Relaxed crystal structures

Mn5Ga2O8 (I-4), relaxed in r2SCAN+U:
{"group": "I-4", "cell": {"a": 6.625, "c": 9.122}, "sites": [["Mn", "2a", 0, 0, 0], ["Mn", "8g", 0.2381, 0.2458, 0.2497], ["Ga", "4f", 0, 0.5, 0.0069], ["O", "8g", 0.0048, 0.2685, 0.8847], ["O", "8g", 0.0057, 0.7249, 0.3774]]}
